Relaxed structures: I41/amd Mo2N(001) on I-4 ZnGa2Te4(100)

4 cells of Mo2N(001) on 1 of ZnGa2Te4(100), with [110] along [010]; the film is strained by −0.7% and −1.8% in the plane and +2.9% along its normal. The learned potential PET-MAD placed the film on the substrate, for up to three pairs of terminations. DFT then relaxed up to 6 Å on each side of the interface, with the rest of the substrate held and the rest of the film rigid, and the same atoms of each slab alone.

The interface (16 Ga, 48 Mo, 24 N, 32 Te and 8 Zn atoms), relaxed in r2SCAN+rVV10:
128
Lattice="5.9775 0 0 0 11.8225 0 0 0 50.4" pbc="T T F"
Te 4.536 7.309 7.365
Te 1.435 10.416 7.452
Ga 5.94 8.798 8.871
Zn 3.367 6.391 9.388
Ga 2.614 11.374 9.454
Te 1.415 1.615 10.457
Te 4.578 4.334 10.478
Te 1.5 7.566 10.719
Te 4.485 10.184 10.715
Zn 0.006 0.038 12.101
Ga 3.004 2.971 12.097
Ga 0.007 5.898 12.09
Te 4.397 7.489 13.489
Te 1.596 10.245 13.505
Te 4.569 1.577 13.692
Te 1.393 4.334 13.676
Ga 2.989 0 15.085
Zn 2.989 5.911 15.085
Ga 0 8.867 15.085
Te 1.409 1.577 16.477
Te 4.585 4.334 16.493
Te 1.58 7.489 16.681
Te 4.381 10.245 16.665
Zn 0 0 18.073
Ga 2.989 2.956 18.073
Ga 0 5.911 18.073
Te 4.397 7.489 19.466
Te 1.596 10.245 19.482
Te 4.569 1.577 19.669
Te 1.393 4.334 19.654
Ga 2.989 0 21.062
Zn 2.989 5.911 21.062
Ga 0 8.867 21.062
Te 1.409 1.577 22.455
Te 4.585 4.334 22.471
Te 4.381 10.245 22.642
Te 1.58 7.489 22.658
Zn 0 0 24.051
Ga 2.989 2.956 24.051
Ga 0 5.911 24.051
Te 4.397 7.489 25.444
Te 1.596 10.245 25.459
Te 4.569 1.577 25.647
Te 1.393 4.334 25.631
Zn 2.843 6.039 27.043
Ga 0.002 8.869 27.034
Ga 3.105 11.706 27.032
Te 1.374 1.243 28.431
Te 4.645 4.654 28.353
Te 4.515 10.211 28.715
Te 1.447 7.562 28.755
Ga 3.025 2.966 29.448
Ga 5.274 6.543 30.273
Zn 0.837 11.12 30.363
Te 4.588 1.381 30.879
Te 1.404 4.495 30.874
N 1.474 7.464 32.574
N 4.471 10.294 32.592
N 1.511 1.452 32.704
N 4.445 4.493 32.673
Mo 3.103 0.025 32.82
Mo 3 2.956 32.842
Mo 5.955 2.966 32.816
Mo 2.837 5.91 32.814
Mo 5.906 5.956 32.846
Mo 0 8.901 32.809
Mo 2.981 8.87 32.862
Mo 0.042 11.806 32.877
Mo 4.477 1.471 34.6
Mo 1.477 4.47 34.586
Mo 4.428 7.447 34.554
Mo 1.53 10.307 34.563
Mo 4.502 4.423 34.736
Mo 1.519 7.385 34.712
Mo 4.448 10.366 34.723
Mo 1.476 1.502 34.758
N 5.972 8.87 34.844
N 2.96 0.007 34.905
N 5.972 2.962 34.904
N 3.009 5.915 34.896
N 4.475 1.489 36.7
N 1.494 4.447 36.691
N 4.485 7.399 36.694
N 1.483 10.351 36.698
Mo 5.973 5.925 36.85
Mo 2.978 8.868 36.833
Mo 5.964 -0.001 36.851
Mo 2.978 2.962 36.851
Mo 2.972 0.014 37.007
Mo 0.006 2.96 37.013
Mo 3.005 5.91 37.004
Mo 5.974 8.873 36.995
Mo 1.492 1.485 38.715
Mo 4.481 4.441 38.715
Mo 1.492 7.396 38.715
Mo 4.481 10.352 38.715
Mo 4.495 1.496 38.807
Mo 1.507 4.451 38.807
Mo 4.495 7.407 38.807
Mo 1.507 10.362 38.807
N 5.974 0.009 38.968
N 2.985 2.964 38.968
N 5.974 5.92 38.968
N 2.985 8.875 38.968
N 1.476 1.483 40.815
N 4.465 4.439 40.815
N 1.476 7.394 40.815
N 4.465 10.35 40.815
Mo 5.944 2.937 40.953
Mo 2.955 5.892 40.953
Mo 5.944 8.848 40.953
Mo 2.955 11.803 40.953
Mo 0.014 -0.001 41.086
Mo 3.002 2.955 41.086
Mo 0.014 5.91 41.086
Mo 3.002 8.866 41.086
Mo 1.58 1.545 42.831
Mo 4.458 1.464 42.803
Mo 1.47 4.42 42.803
Mo 4.568 4.501 42.831
Mo 4.458 7.376 42.803
Mo 1.58 7.456 42.831
Mo 1.47 10.331 42.803
Mo 4.568 10.412 42.831
N 5.949 2.911 43.145
N 2.961 5.867 43.145
N 5.949 8.822 43.145
N 2.961 11.778 43.145

The slab of I-4 ZnGa2Te4(100) alone (16 Ga, 32 Te and 8 Zn atoms), relaxed in r2SCAN+rVV10:
56
Lattice="5.9775 0 0 0 11.8225 0 0 0 38.4" pbc="T T F"
Te 4.536 7.309 6.998
Te 1.435 10.416 7.086
Ga 5.94 8.798 8.505
Zn 3.367 6.391 9.021
Ga 2.614 11.374 9.088
Te 1.415 1.615 10.091
Te 4.578 4.334 10.111
Te 4.485 10.184 10.349
Te 1.5 7.566 10.352
Zn 0.006 0.038 11.734
Ga 3.004 2.971 11.731
Ga 0.007 5.898 11.723
Te 4.397 7.489 13.122
Te 1.596 10.245 13.138
Te 4.569 1.577 13.325
Te 1.393 4.334 13.309
Ga 2.989 0 14.718
Zn 2.989 5.911 14.718
Ga 0 8.867 14.718
Te 1.409 1.577 16.111
Te 4.585 4.334 16.127
Te 1.58 7.489 16.314
Te 4.381 10.245 16.298
Zn 0 0 17.707
Ga 2.989 2.956 17.707
Ga 0 5.911 17.707
Te 4.397 7.489 19.099
Te 1.596 10.245 19.115
Te 4.569 1.577 19.303
Te 1.393 4.334 19.287
Ga 2.989 0 20.695
Zn 2.989 5.911 20.695
Ga 0 8.867 20.695
Te 1.409 1.577 22.088
Te 4.585 4.334 22.104
Te 1.58 7.489 22.292
Te 4.381 10.245 22.276
Zn 0 0 23.684
Ga 2.989 2.956 23.684
Ga 0 5.911 23.684
Te 4.397 7.489 25.077
Te 1.596 10.245 25.093
Te 4.569 1.577 25.28
Te 1.393 4.334 25.264
Zn 2.983 5.951 26.669
Ga 5.969 8.878 26.669
Ga 2.98 11.809 26.682
Te 1.499 1.654 28.046
Te 4.468 4.27 28.058
Te 1.562 7.521 28.319
Te 4.396 10.243 28.282
Ga 0.362 5.442 29.307
Zn 5.615 0.482 29.385
Ga 3.026 2.873 29.903
Te 1.571 4.518 31.297
Te 4.407 1.367 31.399

The strained slab of I41/amd Mo2N(001) alone (48 Mo and 24 N atoms), relaxed in r2SCAN+rVV10:
72
Lattice="5.9775 0 0 0 11.8225 0 0 0 24" pbc="T T F"
N 1.512 1.483 6.677
N 4.501 4.439 6.678
N 1.512 7.395 6.677
N 4.501 10.35 6.677
Mo 3.008 0.008 6.99
Mo 0.02 2.964 6.99
Mo 3.009 5.919 6.99
Mo 0.02 8.875 6.99
Mo 0.015 0.008 7.058
Mo 3.004 2.964 7.058
Mo 0.016 5.92 7.058
Mo 3.004 8.875 7.058
Mo 4.504 1.484 8.706
Mo 1.516 4.439 8.706
Mo 4.505 7.394 8.706
Mo 1.515 10.35 8.706
Mo 1.511 1.487 8.865
Mo 4.499 4.442 8.866
Mo 1.51 7.397 8.865
Mo 4.499 10.353 8.865
N 3.005 0.01 9.022
N 0.017 2.965 9.022
N 3.005 5.921 9.023
N 0.017 8.877 9.022
N 4.503 1.488 10.85
N 1.514 4.444 10.85
N 4.503 7.399 10.85
N 1.514 10.355 10.85
Mo 0.014 0.006 11.002
Mo 3.003 2.961 11.002
Mo 0.014 5.917 11.002
Mo 3.003 8.872 11.002
Mo 3.011 0.008 11.159
Mo 0.022 2.964 11.159
Mo 3.011 5.919 11.159
Mo 0.022 8.875 11.159
Mo 1.513 1.485 12.867
Mo 4.502 4.44 12.867
Mo 1.513 7.396 12.867
Mo 4.502 10.352 12.867
Mo 4.516 1.495 12.96
Mo 1.527 4.451 12.96
Mo 4.516 7.407 12.96
Mo 1.527 10.362 12.96
N 0.017 0.008 13.121
N 3.006 2.964 13.121
N 0.017 5.92 13.121
N 3.006 8.875 13.121
N 1.497 1.483 14.968
N 4.486 4.439 14.968
N 1.497 7.394 14.968
N 4.486 10.35 14.968
Mo 5.965 2.936 15.106
Mo 2.976 5.892 15.106
Mo 5.965 8.848 15.106
Mo 2.976 11.803 15.106
Mo 0.035 -0.001 15.238
Mo 3.023 2.954 15.238
Mo 0.035 5.91 15.238
Mo 3.023 8.866 15.238
Mo 1.6 1.545 16.983
Mo 4.479 1.464 16.955
Mo 1.49 4.42 16.955
Mo 4.589 4.5 16.983
Mo 4.479 7.375 16.955
Mo 1.6 7.456 16.983
Mo 1.49 10.331 16.955
Mo 4.589 10.412 16.983
N 5.97 2.911 17.298
N 2.982 5.867 17.298
N 5.97 8.822 17.298
N 2.982 11.778 17.298
